Relaxed structures from a DFT study of these cases:
- an O vacancy with added F near the interface of amorphous HfO2 on amorphous SiO2
- an O vacancy near the interface of amorphous HfO2 on amorphous SiO2

They can include metastable forms and reference structures, such as a clean host or a free molecule. Learned potentials proposed many of the starting structures, and made any amorphous part.

A periodic cell (FHf40O150Si35, charge +1), relaxed in r2SCAN:
226
Lattice="11 0 0 0 11 0 0 0 24.3671" pbc="T T T"
O 7.013 3.694 0.055
Hf 8.03 7.333 0.128
Si 7.956 2.369 0.161
Hf 3.304 10.746 0.212
O 1.184 3.238 0.575
O 0.803 8.698 0.569
O 6.986 1.259 0.909
Hf 4.32 7.575 0.879
O 9.274 2.788 1.066
Hf 10.58 4.597 1.128
O 6.231 7.999 1.177
O 1.616 0.23 1.264
O 9.053 8.705 1.364
Hf 7.232 10.076 1.396
Hf 10.786 10.362 1.356
O 8.708 5.831 1.51
O 3.939 0.88 1.893
O 3.428 9.255 1.862
O 8.966 0.121 1.95
Hf 2.168 2.053 2.082
O 0.653 5.815 2.279
O 4.138 3.371 2.535
O 3.443 6.681 2.468
Hf 5.614 1.952 2.697
O 0.112 1.326 2.902
O 5.802 10.759 2.878
O 7.342 3.007 2.977
O 0.186 9.103 2.996
Hf 9.209 1.867 3.053
O 9.8 4.078 3.226
Hf 7.9 4.955 3.226
Hf 1.621 7.591 3.194
O 7.503 9.055 3.203
O 1.464 3.378 3.45
Hf 9.328 8.249 3.369
Hf 3.665 10.424 3.49
Hf 4.016 5.076 3.676
O 5.985 5.489 3.654
O 2.47 0.945 3.947
O 8.118 0.56 4.324
Hf 0.373 4.93 4.329
O 8.351 6.65 4.347
O 10.902 7.061 4.373
O 2.742 8.714 4.455
O 5.329 1.675 4.63
O 2.177 5.933 4.573
Hf 6.629 10.027 4.672
Hf 1.106 1.92 5.061
O 9.963 2.24 5.179
O 4.668 10.16 5.189
O 3.89 3.871 5.337
O 9.232 9.115 5.271
O 6.131 8.151 5.409
O 7.644 4.402 5.487
O 4.471 6.28 5.569
Hf 6.537 6.192 5.725
O 1.266 3.832 5.84
O 0.243 0.119 5.924
Hf 9.208 0.303 5.957
O 10.155 5.242 6.029
Hf 4.122 8.352 6.102
Hf 9.833 7.256 6.168
Hf 4.488 2.201 6.375
F 7.223 10.566 6.528
Hf 9.061 3.551 6.643
Hf 2.742 5.143 6.567
O 2.443 1.639 6.654
O 8.055 6.84 7.042
O 8.313 1.704 7.125
O 0.42 8.018 7.119
O 3.092 7.048 7.374
O 2.711 9.798 7.388
Hf 0.801 10.005 7.508
O 5.003 0.582 7.579
O 5.928 2.966 7.618
O 5.058 8.774 7.882
O 9.473 10.299 7.853
O 10.932 3.073 7.996
O 3.409 3.703 7.954
O 1.253 5.476 8.025
O 5.842 5.842 8.031
Hf 6.794 1.097 8.475
Hf 1.784 2.279 8.507
O 8.749 4.285 8.514
O 8.229 10.275 8.662
O 0.659 0.562 8.799
Hf 1.708 7.356 8.803
Hf 7.816 6.124 8.931
Hf 4.049 10.363 8.969
Hf 5.093 4.092 9.217
Hf 10.801 4.659 9.246
O 9.814 6.542 9.247
Hf 4.939 7.418 9.361
O 3.268 1.262 9.476
O 0.47 8.945 9.478
O 3.207 8.495 9.652
O 6.05 10.536 9.706
O 8.492 1.543 9.777
O 6.988 7.704 9.775
Hf 9.907 0.037 9.894
O 3.782 5.84 9.88
O 5.972 2.302 10.068
O 6.797 4.816 10.226
O 1.351 3.532 10.266
O 1.091 6.261 10.49
Hf 7.941 3.195 10.758
Hf 10.456 7.733 10.9
O 9.213 9.361 10.912
O 3.968 3.671 10.977
O 9.846 3.857 10.984
Hf 7.145 9.389 11.014
O 5.169 8.378 11.282
O 3.862 10.606 11.258
O 10.695 0.963 11.367
Hf 4.149 1.691 11.383
Hf 2.599 5.101 11.465
O 8.992 6.68 11.844
Hf 0.264 2.704 11.961
O 7.388 0.007 12.106
Si 4.217 9.341 12.202
O 2.349 1.929 12.334
O 7.753 2.58 12.572
O 0.444 7.828 12.567
O 5.383 1.558 12.882
O 1.094 4.415 13
O 3.537 5.95 12.97
O 7.303 8.254 12.963
O 2.966 8.726 13.011
Si 6.963 1.238 13.062
Si 8.433 7.081 13.286
O 5.27 9.78 13.391
O 0.363 2.017 13.846
Si 1.87 1.475 13.861
O 1.981 10.899 13.974
O 7.745 5.872 14.1
Si 0.109 7.621 14.125
Si 6.203 8.698 14.146
O 9.707 4.206 14.25
O 9.501 7.811 14.263
Si 4.362 6.069 14.352
O 5.403 7.334 14.392
Si 2.326 9.393 14.359
Si 0.3 4.606 14.467
O 7.382 0.909 14.584
O 5.098 4.633 14.573
O 0.485 6.184 14.718
O 2.858 2.194 14.89
O 0.986 8.706 14.919
Si 8.436 4.791 15.109
O 7.089 9.384 15.309
O 3.421 9.344 15.54
O 7.258 3.835 15.711
O 3.501 6.32 15.718
Si 7.688 10.864 15.756
O 0.741 3.919 15.856
Si 5.64 3.929 15.941
O 9.249 10.951 16.213
O 5.003 2.467 16.257
Si 3.45 2.026 16.385
O 9.137 5.507 16.373
O 3.139 0.542 16.91
O 0.359 1.451 16.862
Si 3.387 9.966 17.031
O 6.892 0.27 17.092
Si 0.947 2.964 17.141
O 5.088 4.837 17.186
Si 4.22 6.221 17.179
Si 10.044 0.675 17.44
O 2.554 2.951 17.372
O 5.343 7.355 17.442
O 4.806 9.828 17.698
Si 8.963 5.74 17.955
O 2.378 9.111 17.957
O 9.187 1.826 18.227
O 7.646 6.56 18.233
Si 6.192 10.368 18.212
O 3.098 6.506 18.313
O 0.215 3.473 18.501
O 10.234 6.567 18.486
Si 6.455 7.518 18.607
O 7.026 9.034 18.598
O 10.381 10.578 18.59
O 8.76 4.349 18.738
Si 2.604 7.9 19.021
Si 9.726 3.115 19.061
O 5.956 0.272 19.508
O 1.227 7.627 19.756
Si 10.687 7.238 19.875
O 5.896 7.086 20.071
Si 9.887 10.203 20.092
O 3.658 8.385 20.169
O 9.864 8.594 20.226
O 8.416 10.78 20.418
Si 7.012 0.525 20.682
O 9.681 2.876 20.678
O 7.199 2.112 20.791
O 10.484 6.159 21.079
Si 4.709 7.543 21.072
O 10.899 10.883 21.168
Si 8.358 2.864 21.618
O 3.904 6.28 21.69
O 7.812 4.335 21.997
O 6.332 10.98 22.035
O 5.388 8.491 22.226
Si 0.41 0.318 22.627
O 0.969 1.856 22.603
O 5.186 4.221 22.631
Si 10.654 6.561 22.64
O 1.022 7.489 22.624
O 2.574 4.097 22.779
Si 3.857 5.131 22.849
O 8.531 2.049 23.032
Si 6.121 9.719 22.982
O 1.715 10.271 22.959
Si 6.67 4.628 23.119
O 9.407 7.424 23.129
Si 1.958 2.784 23.511
O 6.752 6.158 23.545
Si 1.583 8.663 23.544
O 10.758 5.314 23.687
O 10.425 0.01 23.845
O 3.183 8.607 23.835
O 7.499 9.323 23.752
O 3.086 1.772 24.097
O 3.914 5.899 24.265
O 5.27 10.254 24.285

A periodic cell (FHf40O150Si35, charge +1), relaxed in r2SCAN:
226
Lattice="11 0 0 0 11 0 0 0 24.3671" pbc="T T T"
O 6.989 3.647 0.085
Si 7.973 2.343 0.17
Hf 8.015 7.338 0.163
Hf 3.268 10.755 0.157
O 0.73 8.734 0.535
O 1.177 3.244 0.551
Hf 4.319 7.626 0.849
O 7.001 1.213 0.888
O 9.276 2.771 1.083
Hf 10.573 4.59 1.126
O 1.61 0.241 1.234
O 6.232 8.017 1.266
O 8.993 8.695 1.433
Hf 10.777 10.4 1.388
O 8.709 5.8 1.496
Hf 7.223 10.047 1.499
O 3.936 0.891 1.823
O 3.379 9.256 1.844
O 8.951 0.113 2.047
Hf 2.16 2.064 2.043
O 0.659 5.804 2.267
O 4.123 3.431 2.436
O 3.455 6.712 2.434
Hf 5.592 1.986 2.558
O 0.104 1.339 2.85
O 5.788 10.769 2.898
O 7.343 3.001 2.952
O 0.205 9.088 2.976
Hf 9.202 1.861 3.115
O 9.799 4.081 3.242
Hf 7.903 4.94 3.203
Hf 1.634 7.594 3.186
O 1.48 3.386 3.428
Hf 9.343 8.265 3.43
O 7.548 9.164 3.395
Hf 3.673 10.443 3.446
Hf 4.028 5.109 3.611
O 5.994 5.526 3.624
O 2.472 0.96 3.876
Hf 0.394 4.929 4.324
O 8.332 6.658 4.343
O 10.923 7.018 4.38
O 8.104 0.602 4.466
O 5.234 1.755 4.452
O 2.213 5.938 4.549
O 2.733 8.707 4.463
Hf 6.582 10.166 4.827
Hf 1.17 1.959 5.036
O 10.022 2.259 5.19
O 4.586 10.186 5.186
O 3.957 3.939 5.303
O 9.534 9.062 5.304
O 7.61 4.389 5.472
O 6.111 8.225 5.46
O 4.489 6.332 5.566
Hf 6.564 6.267 5.657
O 0.384 0.148 5.786
O 1.33 3.869 5.833
Hf 9.33 0.241 6.036
O 10.162 5.202 6.027
Hf 4.101 8.384 6.121
Hf 9.898 7.232 6.211
Hf 4.578 2.301 6.264
O 2.56 1.696 6.581
Hf 9.031 3.532 6.585
Hf 2.797 5.174 6.559
F 7.675 10.068 6.6
O 5.955 0.615 6.683
O 8.075 6.807 7.035
O 8.345 1.669 7.126
O 0.519 7.976 7.14
O 2.789 9.73 7.409
Hf 0.833 10.013 7.355
O 3.215 7.022 7.493
O 4.816 0.644 7.601
O 5.953 3.001 7.684
O 9.827 10.382 7.828
O 3.471 3.749 7.944
O 5.086 8.824 7.929
O 0.038 2.998 8.007
O 1.287 5.487 8.013
O 5.853 5.824 8.096
Hf 6.806 1.208 8.491
Hf 1.904 2.26 8.469
O 8.8 4.222 8.493
O 0.968 0.476 8.764
Hf 1.709 7.363 8.812
Hf 7.84 6.078 8.931
Hf 3.993 10.254 9.058
Hf 10.86 4.605 9.2
O 9.844 6.501 9.204
Hf 5.116 4.104 9.275
Hf 4.956 7.377 9.317
O 3.442 1.274 9.46
O 0.471 8.949 9.537
O 6.144 10.532 9.598
O 8.508 1.301 9.722
O 3.198 8.468 9.716
O 6.991 7.663 9.768
Hf 10.122 10.9 9.783
O 3.824 5.82 9.947
O 6.032 2.303 10.114
O 6.898 4.739 10.242
O 1.428 3.527 10.253
O 1.089 6.26 10.5
Hf 8.023 3.082 10.708
O 9.109 9.33 10.651
O 9.902 3.781 10.935
Hf 10.432 7.699 10.861
O 4.006 3.66 11.031
Hf 7.098 9.388 11.006
O 10.868 0.918 11.232
O 5.167 8.378 11.26
O 3.885 10.587 11.275
Hf 4.193 1.686 11.405
Hf 2.612 5.09 11.48
O 8.969 6.676 11.833
Hf 0.328 2.656 11.915
Si 4.208 9.306 12.216
O 7.382 10.945 12.153
O 2.395 1.903 12.345
O 7.844 2.507 12.532
O 0.371 7.904 12.546
O 5.434 1.565 12.898
O 1.094 4.379 12.984
O 3.526 5.94 13.001
O 7.283 8.233 12.97
O 2.951 8.692 13.014
Si 7.005 1.214 13.076
Si 8.408 7.057 13.282
O 5.248 9.751 13.407
O 0.364 1.966 13.8
Si 1.879 1.448 13.86
O 1.999 10.874 13.975
O 7.728 5.841 14.09
Si 0.077 7.626 14.104
O 9.694 4.188 14.248
Si 6.197 8.683 14.163
O 9.469 7.785 14.27
Si 0.288 4.593 14.44
Si 4.353 6.056 14.38
O 5.398 7.319 14.421
Si 2.316 9.365 14.367
O 7.412 0.917 14.605
O 5.086 4.62 14.598
O 0.478 6.176 14.648
O 2.842 2.183 14.9
O 0.965 8.691 14.915
Si 8.428 4.777 15.111
O 7.078 9.387 15.317
O 3.4 9.318 15.555
O 7.25 3.826 15.727
O 3.488 6.306 15.743
O 0.737 3.917 15.833
Si 7.684 10.861 15.777
Si 5.632 3.92 15.966
O 9.242 10.933 16.238
O 4.982 2.462 16.281
Si 3.428 2.019 16.399
O 9.136 5.509 16.362
O 3.107 0.532 16.912
O 0.334 1.461 16.86
Si 3.369 9.957 17.039
O 6.881 0.28 17.105
Si 0.923 2.974 17.133
O 5.088 4.836 17.21
Si 4.208 6.213 17.204
O 2.528 2.95 17.377
Si 10.028 0.683 17.455
O 5.317 7.362 17.461
O 4.795 9.842 17.695
Si 8.952 5.756 17.942
O 2.371 9.1 17.974
O 9.163 1.837 18.228
O 7.639 6.59 18.198
Si 6.172 10.384 18.226
O 3.085 6.493 18.338
O 0.18 3.494 18.483
O 10.224 6.576 18.485
Si 6.446 7.531 18.609
O 7.008 9.05 18.605
O 10.372 10.597 18.611
O 8.726 4.367 18.723
Si 2.595 7.892 19.042
Si 9.694 3.135 19.054
O 5.922 0.282 19.525
O 1.214 7.626 19.773
Si 10.669 7.243 19.88
O 5.907 7.093 20.077
Si 9.852 10.21 20.102
O 3.659 8.383 20.18
O 9.845 8.6 20.225
O 8.373 10.778 20.409
Si 6.979 0.526 20.704
O 9.641 2.909 20.671
O 7.167 2.114 20.821
O 10.446 6.162 21.078
Si 4.715 7.538 21.079
O 10.831 10.902 21.194
Si 8.331 2.882 21.63
O 3.909 6.267 21.672
O 7.772 4.343 22.034
O 6.314 10.964 22.058
O 5.394 8.464 22.253
Si 0.353 0.346 22.644
O 0.917 1.883 22.587
Si 10.622 6.556 22.642
O 0.981 7.495 22.614
O 5.155 4.217 22.684
O 2.545 4.119 22.76
Si 3.831 5.145 22.855
O 1.66 10.293 22.94
O 8.543 2.061 23.032
Si 6.117 9.704 23.015
O 9.37 7.408 23.145
Si 6.64 4.615 23.175
Si 1.931 2.798 23.477
Si 1.527 8.683 23.527
O 6.712 6.138 23.636
O 10.742 5.304 23.68
O 3.13 8.629 23.809
O 7.484 9.316 23.799
O 10.387 0.056 23.883
O 3.066 1.772 24.025
O 3.872 5.945 24.252
O 5.225 10.198 24.301

A periodic cell (FHf40O150Si35, net moment 1 μB), relaxed in r2SCAN:
226
Lattice="11 0 0 0 11 0 0 0 24.3671" pbc="T T T"
O 7.128 3.677 0.114
Hf 8.097 7.364 0.077
Si 8.091 2.334 0.173
Hf 3.304 10.685 0.262
O 0.827 8.62 0.459
O 1.267 3.263 0.565
O 7.105 1.169 0.802
Hf 4.39 7.561 0.921
O 9.421 2.777 1.033
Hf 10.671 4.645 1.117
O 8.825 5.767 1.24
O 6.309 8.006 1.227
Hf 10.824 10.221 1.249
O 1.584 0.22 1.302
O 9.114 8.688 1.374
Hf 7.369 10.092 1.469
O 4.006 0.792 1.868
O 3.473 9.238 1.912
O 9.155 0.163 1.984
Hf 2.279 2.079 2.068
O 4.165 3.257 2.346
O 0.619 5.948 2.333
O 3.415 6.658 2.444
Hf 5.704 1.886 2.574
O 7.459 2.846 2.759
Hf 7.814 4.849 2.841
O 5.972 10.804 2.899
O 0.332 1.704 3.018
O 0.276 9.069 2.958
Hf 9.363 1.927 3.119
O 9.838 4.167 3.133
O 5.833 5.355 3.295
Hf 1.728 7.629 3.263
O 7.687 9.165 3.292
O 1.833 3.674 3.394
Hf 9.419 8.197 3.42
Hf 3.785 4.893 3.519
Hf 3.829 10.46 3.533
O 8.228 6.581 3.92
O 2.643 1.034 3.96
O 8.368 0.6 4.413
Hf 0.302 5.064 4.371
O 5.399 1.743 4.521
O 10.958 7.131 4.531
O 2.897 8.768 4.491
O 2.178 6.026 4.608
O 7.584 4.286 4.859
Hf 6.924 10.061 4.895
Hf 1.188 2.128 4.982
O 10.01 2.523 5.208
Hf 6.525 6.15 5.2
O 4.929 10.149 5.163
O 3.927 3.965 5.317
O 9.328 8.996 5.322
O 4.523 6.361 5.527
O 6.363 8.138 5.517
O 0.359 0.312 5.586
O 1.267 4.003 5.828
O 10.034 5.405 6.079
Hf 4.3 8.394 6.129
Hf 9.337 0.604 6.165
Hf 4.516 2.229 6.219
Hf 10.03 7.461 6.432
Hf 8.691 3.893 6.458
O 2.513 1.73 6.573
Hf 2.806 5.288 6.592
O 7.529 10.673 6.754
O 7.425 5.587 6.921
O 3.035 9.806 7.025
O 8.324 2.008 7.125
Hf 1.125 10.241 7.061
O 0.667 8.245 7.196
O 4.957 0.613 7.445
O 5.945 2.93 7.506
O 3.267 7.121 7.553
F 8.462 7.822 7.601
O 10.199 10.611 7.797
O 3.405 3.82 7.951
O 1.215 5.643 7.969
O 5.149 8.897 8.026
O 0.169 2.904 8.123
Hf 6.816 1.001 8.186
Hf 1.993 2.325 8.531
O 8.846 4.138 8.542
O 5.447 5.724 8.608
O 1.725 0.261 8.692
Hf 3.833 10.551 8.838
Hf 7.643 5.933 8.891
Hf 1.716 7.396 9.019
Hf 5.134 3.82 9.239
Hf 10.825 4.601 9.183
O 9.65 6.39 9.263
Hf 4.78 7.454 9.437
O 3.692 1.645 9.534
O 6.057 10.37 9.504
O 8.496 0.962 9.573
O 3.093 8.8 9.574
O 0.334 8.816 9.756
Hf 10.131 10.622 9.787
O 6.843 7.539 9.858
O 6.154 2.107 10.006
O 6.944 4.492 10.179
O 3.235 6.319 10.152
O 1.48 3.555 10.317
Hf 8.13 2.847 10.436
O 0.802 6.119 10.534
O 8.993 9.21 10.726
O 0.026 0.91 10.904
O 9.926 3.712 10.881
Hf 10.246 7.492 10.928
O 4.067 3.85 11.045
Hf 7.007 9.246 11.02
O 5.014 8.424 11.342
O 3.894 10.769 11.317
Hf 4.214 1.819 11.513
Hf 2.475 5.12 11.538
Hf 0.303 2.602 11.837
O 8.799 6.582 11.998
O 7.157 10.882 12.062
Si 4.113 9.453 12.232
O 8.081 2.308 12.319
O 2.395 1.96 12.407
O 0.29 7.771 12.573
O 5.56 1.776 12.927
Si 7.077 1.216 12.972
O 0.933 4.355 12.985
O 7.153 8.233 13.032
O 2.836 8.801 12.977
O 3.346 5.937 13.129
Si 8.281 7.072 13.416
O 5.119 9.821 13.49
O 0.263 1.896 13.72
Si 1.798 1.47 13.879
Si 10.984 7.599 14.131
O 1.917 10.905 14.058
Si 6.053 8.716 14.201
O 9.55 4.177 14.263
O 7.606 5.915 14.31
O 9.383 7.842 14.327
Si 0.145 4.577 14.426
Si 2.229 9.381 14.377
O 7.523 0.857 14.486
Si 4.23 6.069 14.454
O 5.246 7.358 14.462
O 5.006 4.65 14.661
O 0.331 6.149 14.717
O 2.737 2.209 14.938
O 0.893 8.672 14.914
Si 8.337 4.756 15.187
O 6.987 9.394 15.337
O 3.313 9.306 15.572
Si 7.671 10.853 15.72
O 7.167 3.779 15.769
O 0.642 3.862 15.786
O 3.412 6.296 15.852
Si 5.556 3.919 16.006
O 9.214 10.884 16.239
O 4.895 2.464 16.31
Si 3.345 2.022 16.423
O 9.114 5.388 16.448
O 0.286 1.445 16.848
O 3.044 0.531 16.936
O 6.856 0.347 17.021
Si 3.349 9.961 17.045
Si 0.85 2.969 17.105
O 5.064 4.83 17.276
Si 4.191 6.21 17.275
Si 9.991 0.657 17.444
O 2.448 2.96 17.394
O 5.296 7.378 17.473
O 4.802 9.889 17.653
Si 8.918 5.716 18.003
O 2.412 9.1 18.031
O 9.124 1.814 18.22
O 7.623 6.595 18.198
Si 6.192 10.43 18.156
O 0.109 3.51 18.443
O 3.114 6.486 18.451
O 10.2 6.547 18.5
O 7.03 9.088 18.521
Si 6.452 7.574 18.587
O 10.365 10.576 18.592
O 8.668 4.352 18.828
Si 9.657 3.108 19.055
Si 2.611 7.899 19.107
O 5.999 0.311 19.475
O 1.192 7.654 19.758
Si 10.662 7.234 19.876
O 5.931 7.168 20.069
Si 9.897 10.196 20.099
O 9.832 8.587 20.224
O 3.641 8.376 20.28
O 8.439 10.794 20.449
Si 7.024 0.528 20.687
O 9.699 2.84 20.663
O 7.21 2.115 20.826
O 10.489 6.14 21.064
Si 4.756 7.541 21.119
O 10.967 10.86 21.127
Si 8.398 2.849 21.632
O 4.016 6.227 21.709
O 7.879 4.324 22.034
O 6.319 10.955 22.01
O 5.449 8.462 22.276
O 1.115 7.467 22.518
Si 0.478 0.288 22.591
O 1.037 1.829 22.596
Si 10.739 6.546 22.615
O 5.273 4.168 22.704
O 2.673 4.053 22.776
Si 3.946 5.092 22.884
O 1.784 10.238 22.925
O 8.616 2.033 23.024
Si 6.148 9.729 23.015
O 9.505 7.433 23.112
Si 6.753 4.608 23.174
Si 2.017 2.761 23.519
Si 1.661 8.617 23.472
O 10.916 5.315 23.645
O 6.797 6.149 23.562
O 7.541 9.357 23.768
O 10.462 10.95 23.769
O 3.236 8.558 23.858
O 3.111 1.731 24.139
O 3.99 5.879 24.29
O 5.258 10.241 24.28

A periodic cell (FHf40O150Si35, charge -1), relaxed in r2SCAN:
226
Lattice="11 0 0 0 11 0 0 0 24.3671" pbc="T T T"
O 7.085 3.654 -0.002
Si 8.073 2.346 0.117
Hf 8.053 7.366 0.11
Hf 3.269 10.703 0.279
O 0.786 8.61 0.488
O 1.201 3.294 0.576
O 7.123 1.179 0.784
Hf 4.322 7.56 0.934
O 9.392 2.797 0.988
Hf 10.598 4.669 1.137
O 8.746 5.747 1.245
O 6.24 7.972 1.165
O 1.54 0.207 1.336
Hf 10.78 10.191 1.304
O 9.078 8.679 1.438
Hf 7.367 10.109 1.486
O 3.962 0.831 1.866
O 3.498 9.274 1.897
O 9.128 0.152 2.059
Hf 2.223 2.094 2.075
O 4.137 3.294 2.339
O 0.513 5.978 2.409
O 3.336 6.679 2.466
Hf 5.681 1.911 2.551
O 7.399 2.939 2.688
Hf 7.761 4.92 2.9
O 5.943 10.849 2.863
O 0.287 1.733 3.017
O 0.227 9.039 3.017
Hf 9.296 1.981 3.127
O 9.778 4.17 3.142
O 5.794 5.431 3.33
O 7.532 9.095 3.256
O 1.793 3.703 3.387
Hf 1.668 7.632 3.353
Hf 3.772 4.913 3.513
Hf 3.797 10.481 3.537
Hf 9.359 8.315 3.626
O 2.61 1.064 3.956
O 8.218 6.604 4.005
O 8.157 0.815 4.402
Hf 0.255 5.037 4.375
O 5.348 1.775 4.495
O 2.836 8.821 4.483
O 2.141 6.034 4.635
O 10.894 7.14 4.774
O 7.497 4.27 4.901
Hf 6.922 10.118 4.852
Hf 1.153 2.124 4.986
O 9.189 9.535 5.144
O 4.913 10.158 5.138
O 9.994 2.468 5.19
O 3.924 3.992 5.32
Hf 6.529 6.198 5.283
O 6.348 8.163 5.518
O 0.396 0.299 5.583
O 4.509 6.371 5.584
O 1.276 3.995 5.826
Hf 9.337 0.482 6.07
O 9.986 5.155 6.066
Hf 4.539 2.256 6.212
Hf 4.316 8.424 6.165
Hf 8.556 3.799 6.507
O 2.537 1.767 6.592
Hf 2.808 5.307 6.56
Hf 10.365 7.003 6.845
O 7.471 10.668 6.775
O 7.434 5.597 7.003
O 3.083 9.879 7.032
Hf 1.176 10.306 7.102
O 8.386 1.92 7.166
F 8.699 7.915 7.181
O 0.775 8.351 7.267
O 4.986 0.654 7.419
O 5.984 2.965 7.526
O 3.221 7.073 7.588
O 0.961 5.828 7.797
O 10.241 10.716 7.828
O 5.151 8.818 7.939
O 3.371 3.912 7.998
Hf 6.85 0.956 8.205
O 0.224 2.942 8.152
Hf 2.043 2.336 8.554
O 8.828 4.108 8.629
O 5.462 5.727 8.659
O 1.794 0.302 8.751
Hf 3.95 10.572 8.826
Hf 7.596 5.914 8.978
O 9.683 6.485 9.005
Hf 1.77 7.464 9.047
Hf 10.806 4.564 9.204
Hf 5.126 3.818 9.272
Hf 4.814 7.504 9.386
O 3.774 1.731 9.532
O 3.134 8.853 9.57
O 6.053 10.531 9.571
O 8.504 0.986 9.652
O 6.888 7.624 9.779
O 0.379 8.866 9.802
Hf 10.16 10.684 9.799
O 6.157 2.185 10.115
O 3.238 6.383 10.203
O 6.928 4.526 10.265
O 1.49 3.595 10.35
O 0.778 6.113 10.428
Hf 8.119 2.859 10.494
O 9.006 9.233 10.661
Hf 10.242 7.511 10.829
O 0.051 0.958 10.945
O 9.938 3.751 10.928
Hf 6.995 9.406 10.911
O 4.071 3.9 11.091
O 5.05 8.495 11.289
O 3.899 10.824 11.36
Hf 4.301 1.844 11.526
Hf 2.501 5.161 11.562
O 8.745 6.528 11.765
Hf 0.335 2.644 11.874
Si 4.127 9.473 12.213
O 7.283 10.838 12.216
O 2.445 2.021 12.411
O 8.137 2.32 12.384
O 0.3 7.576 12.488
O 7.13 8.164 12.916
O 2.821 8.797 12.902
Si 7.151 1.211 13.043
O 5.623 1.752 12.965
O 0.948 4.396 13.051
O 3.374 5.942 13.189
Si 8.231 6.973 13.207
O 5.113 9.777 13.503
O 0.328 1.916 13.755
Si 1.867 1.492 13.867
Si 10.96 7.536 14.049
O 2.014 10.927 14.021
O 7.585 5.771 14.064
O 9.347 7.695 14.145
Si 6.119 8.684 14.132
Si 2.188 9.374 14.292
O 9.619 4.209 14.444
Si 0.216 4.602 14.52
Si 4.289 6.062 14.497
O 5.323 7.336 14.494
O 7.58 0.926 14.581
O 5.036 4.624 14.7
O 0.773 8.749 14.728
O 0.387 6.184 14.808
O 2.804 2.2 14.952
Si 8.311 4.835 15.176
O 7.095 9.375 15.229
O 3.201 9.186 15.533
Si 7.755 10.809 15.707
O 7.214 3.804 15.797
O 0.742 3.88 15.873
O 3.519 6.294 15.925
Si 5.602 3.866 16.022
O 9.309 10.799 16.21
O 5 2.378 16.276
Si 3.449 1.949 16.408
O 8.837 5.762 16.397
O 0.388 1.379 16.806
O 3.189 0.444 16.89
O 6.949 0.217 17.043
Si 3.398 9.86 16.978
Si 0.964 2.89 17.127
O 5.055 4.69 17.328
Si 4.315 6.143 17.332
Si 10.094 0.581 17.402
O 2.56 2.854 17.418
O 5.568 7.153 17.504
O 4.899 9.674 17.464
Si 8.967 5.739 17.997
O 2.47 9.093 18.049
Si 6.214 10.284 18.113
O 9.208 1.723 18.162
O 0.239 3.364 18.497
O 8.788 4.238 18.538
O 3.272 6.523 18.508
O 10.338 6.454 18.451
O 7.073 8.991 18.572
O 10.477 10.531 18.578
O 7.813 6.536 18.73
Si 6.546 7.471 18.749
Si 9.726 3.026 18.982
Si 2.666 7.905 19.137
O 5.937 0.176 19.418
Si 10.712 7.181 19.846
O 1.249 7.583 19.751
Si 9.919 10.158 20.062
O 5.854 7.153 20.168
O 9.884 8.546 20.155
O 3.627 8.444 20.339
O 8.434 10.737 20.318
Si 7.007 0.442 20.595
O 9.649 2.839 20.593
O 7.187 2.032 20.723
O 10.477 6.133 21.065
Si 4.69 7.566 21.203
O 10.899 10.842 21.164
Si 8.337 2.812 21.549
O 3.892 6.273 21.758
O 7.78 4.283 21.901
O 6.353 10.885 21.945
O 5.408 8.452 22.36
O 1.046 7.514 22.515
Si 0.405 0.287 22.632
O 0.951 1.835 22.619
O 5.208 4.209 22.646
Si 10.679 6.58 22.619
O 2.603 4.058 22.781
Si 3.874 5.1 22.9
O 8.589 2.03 22.956
Si 6.128 9.743 23.033
O 1.726 10.255 22.954
Si 6.713 4.61 23.088
O 9.439 7.463 23.099
Si 1.936 2.776 23.535
O 6.821 6.143 23.49
Si 1.608 8.634 23.495
O 10.862 5.364 23.67
O 7.511 9.378 23.805
O 10.403 10.94 23.82
O 3.186 8.564 23.863
O 3.031 1.751 24.154
O 5.212 10.335 24.228
O 3.947 5.856 24.32
